Relaxed structures from a DFT study of Ru on Ir's site at the 1/2⟨110⟩ 60° dislocation in Ir (Fm-3m)

They can include metastable forms and reference structures, such as a clean host or a free molecule. Learned potentials proposed many of the starting structures, and made any amorphous part.

The defect in the dipole's cell (Ir629Ru), relaxed in PBEsol with the first 417 atoms held:
630
Lattice="41.2196 0 -0.6772 1.2199 26.5685 0.7014 0 0 8.1259" pbc="T T T"
Ir 34.02 0.874 -0.262
Ir 29.19 1.041 -0.292
Ir 24.336 1.26 -0.314
Ir 38.848 0.854 -0.192
Ir 35.643 3.057 -0.193
Ir 30.854 3.17 -0.224
Ir 26.027 3.374 -0.24
Ir 32.51 5.323 -0.163
Ir 27.737 5.492 -0.171
Ir 22.82 5.698 -0.175
Ir 40.429 3.069 -0.131
Ir 37.247 5.254 -0.142
Ir 24.94 7.872 -0.109
Ir 20.484 8.04 -0.073
Ir 26.536 10.019 -0.053
Ir 16.011 7.983 0.024
Ir 21.998 10.23 -0.01
Ir 23.564 12.403 0.025
Ir 17.475 10.246 0.074
Ir 19.005 12.484 0.07
Ir 15.953 14.682 0.139
Ir 20.551 14.695 0.09
Ir 22.118 16.889 0.12
Ir 12.946 10.178 0.213
Ir 14.444 12.432 0.158
Ir 11.351 14.57 0.23
Ir 23.715 19.074 0.159
Ir 25.382 21.24 0.206
Ir 11.497 7.925 0.259
Ir 9.859 12.287 0.304
Ir 27.056 23.379 0.269
Ir 28.732 25.497 0.338
Ir 23.893 25.694 0.313
Ir 8.376 9.992 0.387
Ir 5.27 12.09 0.448
Ir 6.76 14.384 0.36
Ir 2.274 7.549 0.544
Ir 6.922 7.704 0.468
Ir 3.773 9.811 0.503
Ir 2.463 0.949 0.604
Ir 3.997 3.19 0.607
Ir 0.762 5.301 0.563
Ir 5.506 5.436 0.586
Ir 7.292 1.122 0.678
Ir 8.803 3.365 0.669
Ir 10.305 5.602 0.677
Ir 12.145 1.304 0.775
Ir 17.028 1.386 0.948
Ir 13.699 3.519 0.879
Ir 21.9 1.357 1.022
Ir 18.641 3.585 1.041
Ir 36.431 0.846 1.119
Ir 31.609 0.943 1.074
Ir 26.766 1.15 1.052
Ir 33.252 3.097 1.143
Ir 28.447 3.265 1.122
Ir 23.597 3.489 1.104
Ir 15.245 5.711 1.092
Ir 38.034 3.048 1.187
Ir 34.88 5.274 1.2
Ir 39.614 5.263 1.228
Ir 30.131 5.398 1.186
Ir 25.317 5.599 1.183
Ir 20.22 5.746 1.175
Ir 27.206 7.746 1.238
Ir 18.258 8.008 1.315
Ir 22.705 7.995 1.259
Ir 24.265 10.141 1.319
Ir 2.131 25.277 1.271
Ir 19.733 10.259 1.379
Ir 21.284 12.469 1.398
Ir 22.851 14.649 1.43
Ir 5.482 23.209 1.39
Ir 6.988 25.452 1.382
Ir 13.752 7.978 1.495
Ir 15.216 10.219 1.49
Ir 16.726 12.467 1.462
Ir 13.652 14.636 1.533
Ir 18.251 14.704 1.465
Ir 24.428 16.827 1.468
Ir 15.171 16.891 1.512
Ir 19.802 16.921 1.481
Ir 12.038 19.034 1.535
Ir 16.707 19.131 1.51
Ir 21.382 19.122 1.511
Ir 8.789 21.141 1.481
Ir 13.537 21.285 1.504
Ir 18.272 21.353 1.531
Ir 10.291 23.387 1.456
Ir 15.081 23.522 1.514
Ir 11.82 25.629 1.454
Ir 12.154 12.372 1.579
Ir 9.054 14.484 1.645
Ir 10.546 16.768 1.584
Ir 7.398 18.868 1.626
Ir 23.007 21.306 1.554
Ir 24.653 23.467 1.613
Ir 19.867 23.557 1.579
Ir 16.652 25.742 1.564
Ir 21.483 25.749 1.647
Ir 9.222 7.81 1.74
Ir 10.664 10.097 1.656
Ir 7.565 12.187 1.735
Ir 5.95 16.577 1.71
Ir 26.309 25.604 1.682
Ir 6.079 9.893 1.807
Ir 0.049 0.886 1.904
Ir 1.602 3.119 1.934
Ir 3.131 5.362 1.928
Ir 4.603 7.618 1.871
Ir 4.875 1.031 1.997
Ir 6.399 3.274 1.99
Ir 7.892 5.521 1.958
Ir 9.719 1.218 2.072
Ir 11.224 3.461 2.081
Ir 14.583 1.353 2.225
Ir 19.468 1.397 2.347
Ir 16.165 3.555 2.34
Ir 12.782 5.647 2.277
Ir 34.02 0.874 2.447
Ir 29.19 1.041 2.416
Ir 24.336 1.26 2.395
Ir 21.138 3.581 2.435
Ir 38.848 0.854 2.517
Ir 35.643 3.057 2.515
Ir 30.854 3.17 2.485
Ir 26.027 3.374 2.469
Ir 32.51 5.323 2.546
Ir 27.737 5.492 2.538
Ir 17.706 5.741 2.507
Ir 22.82 5.698 2.534
Ir 40.429 3.069 2.577
Ir 37.247 5.254 2.567
Ir 24.94 7.872 2.6
Ir 20.484 8.04 2.636
Ir 16.011 7.983 2.732
Ir 26.536 10.019 2.656
Ir 21.998 10.23 2.698
Ir 23.564 12.403 2.733
Ir 4.559 25.355 2.693
Ir 17.475 10.246 2.783
Ir 19.005 12.484 2.778
Ir 15.953 14.682 2.848
Ir 20.551 14.695 2.799
Ir 17.486 16.921 2.847
Ir 22.118 16.889 2.828
Ir 6.395 21.055 2.807
Ir 11.166 21.22 2.848
Ir 7.888 23.301 2.78
Ir 12.688 23.464 2.837
Ir 9.407 25.544 2.772
Ir 12.946 10.178 2.922
Ir 14.444 12.432 2.867
Ir 11.351 14.57 2.938
Ir 12.857 16.839 2.896
Ir 9.711 18.96 2.923
Ir 14.371 19.093 2.871
Ir 19.045 19.142 2.863
Ir 23.715 19.074 2.867
Ir 25.382 21.24 2.915
Ir 15.905 21.333 2.87
Ir 20.639 21.343 2.898
Ir 17.475 23.554 2.904
Ir 14.233 25.7 2.857
Ir 11.497 7.925 2.968
Ir 9.859 12.287 3.013
Ir 8.244 16.68 2.993
Ir 27.056 23.379 2.977
Ir 22.258 23.529 2.953
Ir 28.732 25.497 3.046
Ir 23.893 25.694 3.022
Ir 19.07 25.762 2.969
Ir 8.376 9.992 3.096
Ir 6.76 14.384 3.069
Ir 6.922 7.704 3.177
Ir 3.773 9.811 3.212
Ir 5.27 12.09 3.156
Ir 2.463 0.949 3.312
Ir 3.997 3.19 3.316
Ir 0.762 5.301 3.272
Ir 5.506 5.436 3.295
Ir 2.274 7.549 3.253
Ir 7.292 1.122 3.386
Ir 8.803 3.365 3.377
Ir 10.305 5.602 3.386
Ir 12.145 1.304 3.484
Ir 13.699 3.519 3.587
Ir 17.028 1.386 3.657
Ir 21.9 1.357 3.731
Ir 18.641 3.585 3.749
Ir 36.431 0.846 3.828
Ir 31.609 0.943 3.783
Ir 26.766 1.15 3.761
Ir 28.447 3.265 3.831
Ir 23.597 3.489 3.813
Ir 15.245 5.711 3.801
Ir 38.034 3.048 3.895
Ir 33.252 3.097 3.852
Ir 34.88 5.274 3.908
Ir 39.614 5.263 3.937
Ir 30.131 5.398 3.894
Ir 25.317 5.599 3.892
Ir 20.22 5.746 3.883
Ir 27.206 7.746 3.947
Ir 18.258 8.008 4.023
Ir 22.705 7.995 3.968
Ir 24.265 10.141 4.028
Ir 2.131 25.277 3.98
Ir 19.733 10.259 4.088
Ir 21.284 12.469 4.106
Ir 22.851 14.649 4.139
Ir 5.482 23.209 4.098
Ir 6.988 25.452 4.091
Ir 13.752 7.978 4.203
Ir 15.216 10.219 4.199
Ir 16.726 12.467 4.17
Ir 13.652 14.636 4.241
Ir 18.251 14.704 4.174
Ir 24.428 16.827 4.177
Ir 15.171 16.891 4.221
Ir 19.802 16.921 4.19
Ir 12.038 19.034 4.244
Ir 16.707 19.132 4.218
Ir 21.382 19.122 4.219
Ir 8.789 21.141 4.19
Ir 13.537 21.285 4.213
Ir 18.272 21.353 4.239
Ir 10.291 23.387 4.164
Ir 15.081 23.522 4.222
Ir 11.82 25.629 4.163
Ir 12.154 12.372 4.288
Ir 10.546 16.768 4.292
Ir 7.398 18.868 4.335
Ir 23.007 21.306 4.263
Ir 24.653 23.467 4.322
Ir 19.867 23.557 4.287
Ir 16.652 25.742 4.273
Ir 9.222 7.81 4.449
Ir 10.664 10.097 4.365
Ir 7.565 12.187 4.444
Ir 9.054 14.484 4.353
Ir 5.95 16.577 4.419
Ir 26.309 25.604 4.39
Ir 21.483 25.749 4.355
Ir 6.079 9.893 4.516
Ir 0.049 0.886 4.613
Ir 1.602 3.119 4.642
Ir 3.131 5.362 4.637
Ir 4.603 7.618 4.579
Ir 4.875 1.031 4.705
Ir 6.399 3.274 4.699
Ir 7.892 5.521 4.667
Ir 9.719 1.218 4.78
Ir 11.224 3.461 4.79
Ir 14.583 1.353 4.933
Ir 16.165 3.555 5.048
Ir 12.782 5.647 4.985
Ir 29.19 1.041 5.125
Ir 24.336 1.26 5.103
Ir 19.468 1.397 5.056
Ir 21.138 3.581 5.144
Ir 34.02 0.874 5.156
Ir 38.848 0.854 5.226
Ir 35.643 3.057 5.224
Ir 30.854 3.17 5.194
Ir 26.027 3.374 5.178
Ir 27.737 5.492 5.246
Ir 17.706 5.741 5.216
Ir 22.82 5.698 5.243
Ir 40.429 3.069 5.286
Ir 32.51 5.323 5.254
Ir 37.247 5.254 5.275
Ir 24.94 7.872 5.308
Ir 20.484 8.04 5.344
Ir 16.011 7.983 5.441
Ir 26.536 10.019 5.365
Ir 21.998 10.23 5.407
Ir 23.564 12.403 5.442
Ir 4.559 25.355 5.402
Ir 17.475 10.246 5.492
Ir 19.005 12.484 5.487
Ir 20.551 14.695 5.508
Ir 22.118 16.889 5.537
Ir 6.395 21.055 5.516
Ir 7.888 23.301 5.489
Ir 12.688 23.464 5.546
Ir 9.407 25.544 5.481
Ir 12.946 10.178 5.63
Ir 14.444 12.432 5.576
Ir 11.351 14.57 5.647
Ir 15.953 14.682 5.556
Ir 12.857 16.839 5.605
Ir 17.486 16.921 5.556
Ir 9.711 18.96 5.631
Ir 14.371 19.093 5.58
Ir 19.045 19.142 5.572
Ir 23.715 19.074 5.576
Ir 11.166 21.22 5.557
Ir 25.382 21.24 5.623
Ir 15.905 21.333 5.579
Ir 20.639 21.343 5.607
Ir 17.475 23.554 5.613
Ir 14.233 25.7 5.565
Ir 11.497 7.925 5.676
Ir 9.859 12.287 5.722
Ir 8.244 16.68 5.702
Ir 27.056 23.379 5.686
Ir 22.258 23.529 5.662
Ir 23.893 25.694 5.73
Ir 19.07 25.762 5.678
Ir 8.376 9.992 5.804
Ir 6.76 14.384 5.778
Ir 28.732 25.497 5.755
Ir 6.922 7.704 5.885
Ir 3.773 9.811 5.921
Ir 5.27 12.09 5.865
Ir 2.463 0.949 6.021
Ir 3.997 3.19 6.024
Ir 0.762 5.301 5.981
Ir 5.506 5.436 6.003
Ir 2.274 7.549 5.961
Ir 7.292 1.122 6.095
Ir 8.803 3.365 6.086
Ir 10.305 5.602 6.094
Ir 12.145 1.304 6.192
Ir 13.699 3.519 6.296
Ir 17.028 1.386 6.366
Ir 21.9 1.357 6.439
Ir 36.431 0.846 6.537
Ir 31.609 0.943 6.492
Ir 26.766 1.15 6.47
Ir 28.447 3.265 6.539
Ir 23.597 3.489 6.521
Ir 18.641 3.585 6.458
Ir 15.245 5.711 6.509
Ir 38.034 3.048 6.604
Ir 33.252 3.097 6.561
Ir 34.88 5.274 6.617
Ir 39.614 5.263 6.645
Ir 30.131 5.398 6.603
Ir 25.317 5.599 6.6
Ir 20.22 5.746 6.592
Ir 27.206 7.746 6.655
Ir 18.258 8.008 6.732
Ir 22.705 7.995 6.677
Ir 24.265 10.141 6.737
Ir 2.131 25.277 6.689
Ir 19.733 10.259 6.796
Ir 21.284 12.469 6.815
Ir 22.851 14.649 6.848
Ir 5.482 23.209 6.807
Ir 6.988 25.452 6.799
Ir 13.752 7.978 6.912
Ir 15.216 10.219 6.908
Ir 16.726 12.467 6.879
Ir 18.251 14.704 6.882
Ir 24.428 16.827 6.886
Ir 15.171 16.891 6.929
Ir 19.802 16.921 6.899
Ir 16.707 19.132 6.927
Ir 21.382 19.122 6.928
Ir 8.789 21.141 6.899
Ir 13.537 21.285 6.922
Ir 18.272 21.353 6.948
Ir 10.291 23.387 6.873
Ir 15.081 23.522 6.931
Ir 11.82 25.629 6.871
Ir 12.154 12.372 6.997
Ir 13.652 14.636 6.95
Ir 10.546 16.768 7.001
Ir 7.398 18.868 7.043
Ir 12.038 19.034 6.952
Ir 23.007 21.306 6.971
Ir 24.653 23.467 7.03
Ir 19.867 23.557 6.996
Ir 16.652 25.742 6.982
Ir 10.664 10.097 7.074
Ir 9.054 14.484 7.062
Ir 5.95 16.577 7.128
Ir 26.309 25.604 7.099
Ir 21.483 25.749 7.064
Ir 9.222 7.81 7.158
Ir 6.079 9.893 7.224
Ir 7.565 12.187 7.153
Ir 0.049 0.886 7.322
Ir 3.131 5.362 7.346
Ir 4.603 7.618 7.288
Ir 4.875 1.031 7.414
Ir 1.602 3.119 7.351
Ir 6.399 3.274 7.407
Ir 7.892 5.521 7.376
Ir 9.719 1.218 7.489
Ir 11.224 3.461 7.498
Ir 14.583 1.353 7.642
Ir 12.782 5.647 7.694
Ir 19.468 1.397 7.765
Ir 16.165 3.555 7.757
Ir 21.138 3.581 7.852
Ir 17.706 5.741 7.925
Ir 4.559 25.355 8.11
Ir 6.395 21.055 8.225
Ir 7.888 23.301 8.198
Ir 9.407 25.544 8.19
Ir 12.857 16.839 8.313
Ir 17.486 16.921 8.265
Ir 9.711 18.96 8.34
Ir 14.371 19.093 8.289
Ir 19.045 19.142 8.28
Ir 11.166 21.22 8.266
Ir 15.905 21.333 8.287
Ir 20.639 21.343 8.316
Ir 12.688 23.464 8.254
Ir 17.475 23.554 8.321
Ir 14.233 25.7 8.274
Ir 8.244 16.68 8.411
Ir 22.258 23.529 8.371
Ir 19.07 25.762 8.387
Ir 34.148 7.5 -0.118
Ir 38.822 7.468 -0.115
Ir 29.502 7.641 -0.119
Ir 35.734 9.696 -0.085
Ir 40.366 9.702 -0.11
Ir 31.114 9.81 -0.073
Ir 37.291 11.905 -0.064
Ir 38.822 14.133 -0.052
Ir 40.339 16.378 -0.074
Ir 41.804 18.627 -0.056
Ir 32.691 11.981 -0.032
Ir 28.118 12.183 -0.007
Ir 34.269 14.167 0.005
Ir 29.71 14.351 0.037
Ru 35.825 16.359 0.029
Ir 25.146 14.57 0.064
Ir 31.29 16.51 0.081
Ir 26.728 16.74 0.107
Ir 37.31 18.569 0.09
Ir 32.865 18.65 0.139
Ir 28.342 18.903 0.157
Ir 35.218 20.871 0.218
Ir 30.177 21.048 0.21
Ir 40.237 20.881 0.269
Ir 36.83 23.015 0.337
Ir 31.898 23.159 0.285
Ir 3.664 16.477 0.445
Ir 38.462 25.213 0.425
Ir 33.595 25.281 0.364
Ir 2.171 14.211 0.517
Ir 41.778 23.073 0.463
Ir 0.67 11.952 0.553
Ir 36.484 7.47 1.238
Ir 41.159 7.497 1.235
Ir 31.819 7.558 1.235
Ir 33.421 9.738 1.276
Ir 38.05 9.683 1.259
Ir 28.818 9.905 1.289
Ir 34.993 11.928 1.308
Ir 39.589 11.915 1.266
Ir 30.401 12.073 1.334
Ir 36.543 14.135 1.33
Ir 41.102 14.161 1.256
Ir 38.075 16.353 1.333
Ir 3.972 20.985 1.345
Ir 25.841 12.299 1.363
Ir 31.987 14.239 1.375
Ir 27.431 14.466 1.405
Ir 33.565 16.401 1.406
Ir 39.547 18.617 1.397
Ir 29.015 16.632 1.451
Ir 35.088 18.561 1.467
Ir 30.621 18.784 1.506
Ir 26.037 19 1.513
Ir 32.639 20.938 1.566
Ir 37.767 20.856 1.582
Ir 27.77 21.152 1.564
Ir 29.471 23.274 1.63
Ir 39.315 23.039 1.737
Ir 34.342 23.051 1.657
Ir 36.027 25.218 1.743
Ir 31.16 25.386 1.703
Ir 4.465 14.287 1.794
Ir 40.907 25.24 1.844
Ir 1.461 9.747 1.895
Ir 2.971 12.011 1.86
Ir 1.385 16.41 1.887
Ir 2.839 18.653 1.851
Ir 1.477 20.936 2.419
Ir 34.148 7.5 2.59
Ir 38.821 7.469 2.594
Ir 29.502 7.641 2.589
Ir 35.734 9.695 2.624
Ir 40.366 9.703 2.598
Ir 31.114 9.81 2.636
Ir 37.292 11.902 2.646
Ir 40.34 16.378 2.636
Ir 32.693 11.984 2.676
Ir 28.118 12.182 2.702
Ir 38.821 14.133 2.657
Ir 34.266 14.159 2.712
Ir 29.71 14.351 2.745
Ir 35.824 16.351 2.721
Ir 41.804 18.627 2.652
Ir 3.046 23.114 2.666
Ir 25.146 14.571 2.773
Ir 31.288 16.511 2.791
Ir 26.728 16.74 2.816
Ir 32.866 18.649 2.848
Ir 37.307 18.581 2.799
Ir 28.341 18.903 2.866
Ir 35.222 20.875 2.927
Ir 30.177 21.048 2.919
Ir 40.237 20.881 2.977
Ir 36.832 23.017 3.046
Ir 31.898 23.158 2.993
Ir 5.106 18.754 3.079
Ir 38.463 25.214 3.134
Ir 33.595 25.281 3.073
Ir 2.171 14.211 3.225
Ir 3.663 16.477 3.155
Ir 41.778 23.073 3.171
Ir 0.67 11.952 3.262
Ir 36.483 7.469 3.947
Ir 41.159 7.497 3.943
Ir 31.819 7.558 3.943
Ir 33.421 9.738 3.985
Ir 38.051 9.683 3.968
Ir 28.818 9.905 3.998
Ir 34.992 11.927 4.018
Ir 39.59 11.914 3.975
Ir 30.401 12.073 4.043
Ir 36.544 14.127 4.046
Ir 41.102 14.16 3.964
Ir 38.078 16.354 4.049
Ir 25.841 12.3 4.071
Ir 31.987 14.24 4.084
Ir 27.432 14.466 4.114
Ir 33.56 16.403 4.121
Ir 39.546 18.617 4.105
Ir 3.972 20.985 4.053
Ir 29.016 16.632 4.16
Ir 35.087 18.569 4.182
Ir 30.621 18.785 4.214
Ir 26.037 19 4.222
Ir 32.639 20.939 4.274
Ir 37.767 20.858 4.291
Ir 27.77 21.152 4.273
Ir 29.471 23.274 4.339
Ir 39.315 23.04 4.446
Ir 34.343 23.051 4.366
Ir 31.159 25.386 4.411
Ir 4.465 14.287 4.503
Ir 36.026 25.218 4.452
Ir 1.461 9.747 4.604
Ir 2.971 12.011 4.569
Ir 1.385 16.41 4.595
Ir 2.839 18.653 4.56
Ir 40.907 25.241 4.552
Ir 1.477 20.936 5.127
Ir 34.148 7.5 5.299
Ir 38.821 7.469 5.302
Ir 29.502 7.641 5.298
Ir 35.734 9.694 5.333
Ir 40.366 9.703 5.307
Ir 31.114 9.81 5.345
Ir 40.341 16.378 5.342
Ir 37.292 11.901 5.352
Ir 32.693 11.985 5.386
Ir 28.118 12.183 5.411
Ir 38.821 14.134 5.366
Ir 34.266 14.159 5.422
Ir 41.804 18.628 5.361
Ir 3.046 23.114 5.375
Ir 29.71 14.351 5.454
Ir 25.146 14.571 5.481
Ir 35.821 16.355 5.463
Ir 31.289 16.51 5.497
Ir 26.728 16.74 5.524
Ir 37.307 18.582 5.509
Ir 32.865 18.649 5.556
Ir 28.342 18.903 5.574
Ir 35.22 20.873 5.633
Ir 30.178 21.048 5.627
Ir 40.237 20.882 5.686
Ir 31.898 23.158 5.702
Ir 5.105 18.755 5.788
Ir 36.831 23.017 5.755
Ir 38.462 25.213 5.843
Ir 33.595 25.28 5.781
Ir 2.171 14.211 5.934
Ir 3.663 16.477 5.862
Ir 41.778 23.073 5.88
Ir 0.67 11.952 5.971
Ir 36.483 7.469 6.656
Ir 41.159 7.497 6.652
Ir 31.819 7.558 6.652
Ir 33.421 9.738 6.693
Ir 38.05 9.683 6.677
Ir 28.818 9.905 6.707
Ir 34.993 11.929 6.727
Ir 39.589 11.915 6.683
Ir 41.102 14.161 6.673
Ir 30.4 12.074 6.752
Ir 25.841 12.3 6.78
Ir 36.542 14.137 6.76
Ir 31.987 14.24 6.794
Ir 27.431 14.466 6.823
Ir 33.565 16.403 6.838
Ir 38.074 16.356 6.764
Ir 39.548 18.618 6.814
Ir 3.973 20.985 6.762
Ir 29.015 16.632 6.869
Ir 35.087 18.561 6.897
Ir 30.62 18.784 6.923
Ir 26.037 19 6.931
Ir 32.639 20.939 6.983
Ir 37.766 20.856 7.001
Ir 27.77 21.152 6.981
Ir 29.471 23.274 7.048
Ir 34.342 23.051 7.074
Ir 31.159 25.386 7.12
Ir 4.465 14.287 7.212
Ir 39.314 23.039 7.155
Ir 36.027 25.218 7.161
Ir 1.461 9.747 7.313
Ir 2.971 12.011 7.277
Ir 1.385 16.411 7.304
Ir 2.839 18.653 7.269
Ir 40.907 25.24 7.261
Ir 1.477 20.936 7.836
Ir 3.046 23.114 8.084
Ir 5.105 18.755 8.496
